Relaxed structures from a DFT study of rutile TiO2; (100) film strained 50% of the way to the lattice of RuO2

They can include metastable forms, forms that only their symmetry keeps from distorting, and reference structures, such as a clean host or a free molecule. Many lattices were held, and may come from another functional. Learned potentials proposed many of the starting structures, and made any amorphous part.

A crystal, started in the rutile structure (TiO2), relaxed in PBEsol while clamped as a (100) film:
{"group": "Pnn2", "cell": {"a": 4.53, "b": 4.582, "c": 3.016}, "sites": [["O", "4c", 0.1983, 0.8062, 0.5125], ["Ti", "2a", 0, 0, 0.9748]]}

A crystal, started in the rutile structure (TiO2), relaxed in LDA while clamped as a (100) film:
{"group": "Pnn2", "cell": {"a": 4.491, "b": 4.526, "c": 2.998}, "sites": [["O", "4c", 0.1973, 0.8061, 0.5047], ["Ti", "2a", 0, 0, 0.9904]]}
